Relaxed surfaces of Hf2NSc (P-3m1)

Miller indices refer to the conventional cell with roughly a = 3.2 Å, c = 46.2 Å. A slab's termination, or an adsorbate's site, needn't be the most stable one. Unless it was free, the lattice is the bulk crystal's, which may come from another functional.

A (0001) slab (12 Hf, 6 N and 6 Sc atoms), relaxed in r2SCAN with the first 18 atoms held:
24
Lattice="3.195 0 0 -1.5975 2.767 0 0 0 58.3556" pbc="T T F"
Hf 1.598 0.922 12.515
Hf 0 0 15.015
Hf 1.598 0.922 17.567
Hf 0 0 20.098
Hf 0 1.845 22.629
Hf 0 0 25.181
Hf 0 1.845 27.681
Hf 0 0 30.258
Hf 0 1.845 32.696
Sc 0 0 35.476
N 0 1.845 36.626
Sc 1.598 0.922 38.003
N 0 0 39.274
Sc 0 1.845 40.52
N 1.598 0.922 41.912
Hf 0 0 43.166
N 0 1.845 44.42
Sc 1.598 0.922 45.812
Hf 1.598 0.922 7.54
Hf 0 0 9.908
N 0 0 47.045
Sc 0 1.845 48.332
N 1.598 0.922 49.698
Sc 0 0 50.862
